Relaxed point defects in Sm2Zr2O5SSe (C2/m)

Each is one defect in a periodic cell, named by the atoms that it adds and removes. Nearby atoms may have rearranged, and its site needn't be the most stable one. Unless it was free, the lattice is the bulk crystal's, which may come from another functional.

N in place of one O atom (NO39S8Se8Sm16Zr16, atomic moments summing to 0.5 μB), loosely relaxed in r2SCAN:
88
Lattice="1.2879 7.9647 -7.8639 1.2879 -7.9647 -7.8639 -12.3051 -1.9912 -0.0001" pbc="T T T"
S -2.62 -0.004 -14.545
O -0.23 -1.991 -14.148
Zr 0.348 -0.003 -14.052
O -10.023 -1.99 -13.783
Zr -8.088 -1.99 -13.477
O -7.524 0 -13.371
Se -5.054 -1.992 -12.965
Sm -2.043 -1.979 -12.447
Sm -2.033 1.972 -12.441
O -0.547 -3.973 -12.187
O -0.46 -0.002 -12.142
O -7.889 -1.991 -11.404
O -7.854 2.012 -11.431
Sm -6.34 -3.985 -11.138
Sm -6.333 0.008 -11.14
Se -3.359 -3.97 -10.618
Se -3.345 -0.008 -10.619
Se -3.36 4 -10.649
O -0.889 -5.972 -10.228
O -0.871 -1.998 -10.195
O -0.882 1.998 -10.2
Zr -0.299 -3.98 -10.117
Zr -0.301 3.98 -10.121
Zr -0.26 0.001 -10.012
O -10.666 -5.985 -9.822
O -10.667 1.998 -9.827
Zr -8.733 -5.985 -9.536
Zr -8.734 2.003 -9.538
O -8.165 3.995 -9.489
O -8.119 -4.003 -9.385
Zr -8.615 -1.99 -9.424
O -8.117 0.023 -9.389
N -10.724 -1.987 -9.172
S -5.741 -6.015 -9.06
S -5.741 2.034 -9.064
S -5.79 -1.992 -9.028
Sm -2.774 -5.989 -8.483
Sm -2.758 -1.99 -8.474
Sm -2.78 2.001 -8.482
Sm -2.784 5.977 -8.479
O -1.209 -7.968 -8.259
O -1.209 3.995 -8.254
O -1.197 -3.994 -8.249
O -1.245 -0.002 -8.22
O -10.04 -1.987 -7.903
O -8.447 -6.045 -7.494
O -8.451 2.062 -7.495
O -8.493 5.975 -7.51
Sm -6.911 -7.994 -7.276
Sm -6.794 -4.071 -7.261
Sm -6.797 0.087 -7.263
Sm -6.912 4.014 -7.278
S -3.907 -3.998 -6.706
S -3.928 0.012 -6.712
S -3.925 3.997 -6.702
O -1.513 -5.978 -6.285
O -1.529 -1.997 -6.282
O -1.525 1.998 -6.281
Zr -0.939 -3.986 -6.203
Zr -0.956 0.002 -6.154
Zr -0.944 3.984 -6.205
O -11.306 -5.975 -5.928
O -11.31 2.002 -5.927
Zr -9.467 -1.992 -5.754
O -8.814 -3.959 -5.657
O -8.818 -0.025 -5.655
Zr -9.37 -5.97 -5.64
Zr -9.374 1.989 -5.641
O 0.883 -0.009 -5.546
O -8.816 3.983 -5.509
Se -6.379 -1.994 -5.194
Se -6.326 -5.99 -5.099
Se -6.342 2.008 -5.099
Sm -3.376 -1.998 -4.613
Sm -3.368 2.001 -4.604
O -1.83 -3.996 -4.325
O -1.912 0 -4.327
O -9.171 -1.992 -3.633
O -9.146 1.974 -3.566
Sm -7.639 -3.953 -3.315
Sm -7.644 -0.03 -3.314
Se -4.661 -0.015 -2.781
O -2.169 -1.995 -2.366
Zr -1.611 -0.003 -2.262
O -11.981 -1.989 -1.963
Zr -10.043 -1.991 -1.724
O -9.453 -0.012 -1.625
S -7.061 -1.993 -1.211

N in place of one O atom (NO39S8Se8Sm16Zr16, charge +1), loosely relaxed in r2SCAN:
88
Lattice="1.2879 7.9647 -7.8639 1.2879 -7.9647 -7.8639 -12.3051 -1.9912 -0.0001" pbc="T T T"
O -7.215 -1.935 -15.347
S -2.659 -0.016 -14.573
Zr 0.302 -0.028 -14.087
O 2.236 -0.004 -13.809
Zr -8.143 -1.963 -13.483
O -7.546 0.041 -13.397
Se -5.078 -1.987 -12.972
Sm -2.097 -2.029 -12.476
Sm -2.099 1.958 -12.475
O -0.626 -0.029 -12.211
O -7.828 -5.88 -11.405
O -7.984 -1.85 -11.446
O -7.888 2.011 -11.392
Sm -6.242 -4.069 -11.317
Sm -6.438 0.014 -11.161
Se -3.354 -3.994 -10.607
Se -3.388 3.975 -10.63
Se -3.462 -0.129 -10.541
O -0.868 -2.037 -10.226
O -0.96 1.959 -10.243
Zr -0.188 -3.996 -10.13
Zr -0.372 -0.021 -10.15
Zr -0.356 3.958 -10.134
O 1.544 -0.062 -9.862
O -10.544 -5.802 -9.81
O 1.585 3.948 -9.824
Zr -8.587 -5.835 -9.481
Zr -8.85 -1.864 -9.53
Zr -8.795 2.044 -9.517
O -8.221 -7.86 -9.432
O -8.165 0.065 -9.439
O -8.221 4.023 -9.424
N -7.683 -3.652 -9.323
S -6.282 -2.529 -9.113
S -5.758 -6.044 -9.011
S -5.813 1.983 -9.017
Sm -2.776 -5.996 -8.493
Sm -2.613 -2.047 -8.46
Sm -2.848 1.957 -8.483
Sm -2.814 5.957 -8.489
O -1.128 -4.003 -8.264
O -1.199 -0.042 -8.252
O -1.243 3.954 -8.271
O -8.651 -1.793 -7.458
O -8.537 1.988 -7.463
O -8.46 -5.883 -7.428
Sm -6.937 4.003 -7.268
Sm -6.918 -7.973 -7.241
Sm -7.024 0.024 -7.223
Sm -6.856 -4.101 -7.014
S -3.994 -0.115 -6.8
S -3.918 -3.991 -6.728
S -3.949 3.97 -6.703
O -1.551 -6 -6.298
O -1.501 -2.019 -6.283
O -1.578 1.962 -6.31
O -1.552 5.948 -6.306
Zr -0.956 -4.023 -6.194
Zr -0.956 -0.013 -6.199
Zr -0.986 3.96 -6.227
O -11.338 -5.987 -5.879
O 0.945 3.972 -5.917
O 0.956 0.011 -5.841
Zr -9.418 -5.949 -5.587
Zr -9.412 -1.959 -5.577
Zr -9.439 2.01 -5.605
O -8.816 -3.954 -5.462
O -8.828 4.005 -5.545
O -8.84 0.048 -5.437
Se -6.307 1.94 -5.156
Se -6.375 -1.977 -5.097
Se -6.335 -6.038 -5.016
Sm -3.383 -2.008 -4.63
Sm -3.359 1.981 -4.607
O -1.89 -0.016 -4.352
O -1.879 -4.022 -4.339
O -1.826 3.96 -4.323
O -9.147 -1.944 -3.498
Sm -7.652 -3.955 -3.212
Sm -7.63 0.008 -3.238
Se -4.644 -0.009 -2.772
O -2.18 -2.015 -2.383
O -2.118 1.994 -2.373
Zr -1.619 -0.018 -2.277
O 0.314 0.008 -1.972
Zr -10.068 -1.923 -1.652
S -7.078 -1.982 -1.156
O -2.514 -0.018 -0.409

N in place of one O atom (NO79S16Se16Sm32Zr32, charge -1), relaxed in r2SCAN:
176
Lattice="11.0172 -5.9735 7.864 -12.3051 -9.9559 -0.0001 2.5758 0 -15.7279" pbc="T T T"
Zr 0.328 -3.979 -14.083
O 2.254 -3.983 -13.759
Zr -8.111 -9.958 -13.5
O -7.556 -7.954 -13.282
O 4.749 -2.007 -13.284
Se -5.073 -5.978 -12.958
Se -5.036 -9.956 -12.929
Sm -2.095 -5.973 -12.488
O -0.564 -7.959 -12.208
O -0.572 -3.98 -12.211
O 4.431 -4.007 -11.368
O -7.837 -9.959 -11.347
Sm -6.36 -11.936 -11.109
Sm -6.361 -7.98 -11.107
Sm 5.953 -5.97 -11.105
Se -3.366 -11.948 -10.626
Se -3.361 -7.96 -10.624
O -0.888 -9.954 -10.241
O -0.89 -5.971 -10.241
Zr -0.33 -11.949 -10.14
Zr -0.327 -7.964 -10.14
Zr -0.328 -3.981 -10.141
O 1.605 -11.949 -9.829
O 1.607 -7.966 -9.821
O 1.605 -3.986 -9.821
O 1.607 -0.002 -9.829
Zr -8.763 -9.958 -9.515
Zr 3.538 -7.972 -9.504
Zr 3.537 -3.988 -9.503
O 4.118 -9.96 -9.415
O -8.193 -7.96 -9.407
O 4.117 -5.982 -9.41
O 4.113 -1.999 -9.406
S -5.772 -9.955 -8.994
S 6.517 -7.971 -9.012
S -5.782 -5.973 -9.008
S 6.519 -3.984 -9.01
Sm -2.8 -9.956 -8.493
Sm 9.5 -7.962 -8.495
Sm -2.797 -5.971 -8.492
Sm 9.502 -3.984 -8.493
O -1.215 -11.944 -8.267
O -1.211 -7.962 -8.267
O 11.068 -5.974 -8.271
O -1.216 -3.979 -8.268
O 3.776 -11.962 -7.459
O -8.501 -9.957 -7.454
O 3.796 -7.974 -7.455
O 3.797 -3.997 -7.455
Sm -6.933 -11.945 -7.233
Sm 5.375 -9.977 -7.232
Sm -6.933 -7.968 -7.233
Sm 5.378 -5.976 -7.231
S -3.938 -11.946 -6.711
S 8.36 -9.956 -6.712
S -3.932 -7.959 -6.71
S 8.351 -5.976 -6.711
O -1.547 -13.935 -6.309
O -1.536 -9.954 -6.307
O 10.753 -7.967 -6.308
O -1.534 -5.97 -6.308
Zr -0.958 -11.949 -6.219
Zr -0.955 -7.963 -6.219
Zr 11.341 -5.973 -6.221
Zr -0.956 -3.979 -6.219
O 0.969 -11.947 -5.896
O -11.332 -9.957 -5.893
O 0.975 -7.967 -5.901
O 13.248 -5.975 -5.902
O 0.973 -3.984 -5.905
Zr 2.907 -11.958 -5.578
Zr -9.393 -9.957 -5.571
Zr 2.911 -7.972 -5.583
Zr 2.91 -3.988 -5.585
O 3.473 -9.96 -5.48
O -8.834 -7.96 -5.492
O 3.474 -5.982 -5.487
O 3.472 -1.999 -5.492
Se -6.341 -9.955 -5.107
Se 5.944 -7.97 -5.094
Se -6.356 -5.974 -5.097
Se 5.947 -3.983 -5.095
Sm -3.373 -9.954 -4.623
Sm 8.926 -7.963 -4.621
Sm -3.375 -5.969 -4.623
Sm 8.927 -3.982 -4.622
O -1.855 -11.945 -4.347
O -1.851 -7.96 -4.348
O 10.436 -5.974 -4.346
O -1.858 -3.979 -4.349
O 3.144 -11.928 -3.503
O -9.115 -9.958 -3.529
O 3.148 -7.968 -3.512
O 3.148 -4.006 -3.524
Sm -7.644 -11.934 -3.236
Sm 4.666 -9.965 -3.238
Sm -7.645 -7.98 -3.236
Sm 4.667 -5.971 -3.237
Se -4.647 -11.95 -2.771
Se 7.65 -9.954 -2.766
Se -4.644 -7.96 -2.773
Se 7.648 -5.975 -2.766
O -2.177 -13.938 -2.38
O -2.174 -9.953 -2.382
O 10.126 -7.964 -2.378
O -2.178 -5.969 -2.382
Zr -1.618 -11.946 -2.277
Zr -1.616 -7.961 -2.277
Zr 10.692 -5.972 -2.278
Zr -1.617 -3.978 -2.276
O 0.316 -11.945 -1.957
O 0.319 -7.961 -1.959
O 0.317 -3.98 -1.967
Zr 2.248 -11.945 -1.64
Zr -10.079 -9.957 -1.596
O -9.465 -7.954 -1.61
Zr 2.249 -7.961 -1.64
O 2.83 -5.974 -1.552
Zr 2.25 -3.974 -1.648
O 2.84 -2.005 -1.61
O 2.829 -9.952 -1.545
S -7.018 -9.956 -1.166
S -7.075 -5.973 -1.153
S 5.229 -3.985 -1.152
S 5.232 -7.964 -1.147
Sm -4.092 -9.954 -0.631
Sm 8.219 -7.961 -0.629
Sm -4.094 -5.972 -0.629
Sm 8.213 -3.982 -0.628
O -2.503 -11.946 -0.407
O -2.499 -7.958 -0.406
O 9.803 -5.974 -0.404
O -2.507 -3.979 -0.405
O 2.508 -11.939 0.408
N -9.777 -9.957 0.41
O 2.505 -7.96 0.408
O 2.486 -3.974 0.404
Sm -8.263 -11.894 0.623
Sm 4.087 -9.957 0.632
Sm -8.261 -8.019 0.624
Sm 4.087 -5.958 0.632
S 7.073 -5.975 1.148
S -5.215 -11.946 1.154
S 7.078 -9.952 1.151
S -5.213 -7.963 1.156
O -2.826 -13.939 1.554
Zr -2.25 -11.946 1.644
O -2.818 -9.953 1.557
Zr -2.249 -7.961 1.644
O 9.479 -7.963 1.555
O -2.828 -5.969 1.556
Zr 10.064 -5.971 1.648
O -0.319 -11.947 1.958
O -0.317 -7.959 1.961
Zr 1.617 -11.945 2.278
Zr 1.618 -7.961 2.279
Zr 1.617 -3.975 2.285
O 2.183 -9.952 2.375
O 2.183 -5.974 2.383
Se 4.656 -7.964 2.767
Se 4.654 -3.98 2.767
Sm -4.664 -9.955 3.244
Sm 7.638 -7.96 3.241
Sm 7.633 -3.98 3.239
O -3.143 -11.947 3.518
O 9.148 -5.973 3.51
O 1.858 -11.929 4.34
O 1.858 -7.968 4.35
Sm 3.377 -9.965 4.625
Se 6.359 -9.956 5.094
Se 6.351 -5.974 5.093
O -3.479 -13.935 5.483
O 8.825 -7.966 5.481
Zr 9.391 -5.972 5.587
O 11.304 -5.974 5.897
Zr 0.962 -11.959 6.217
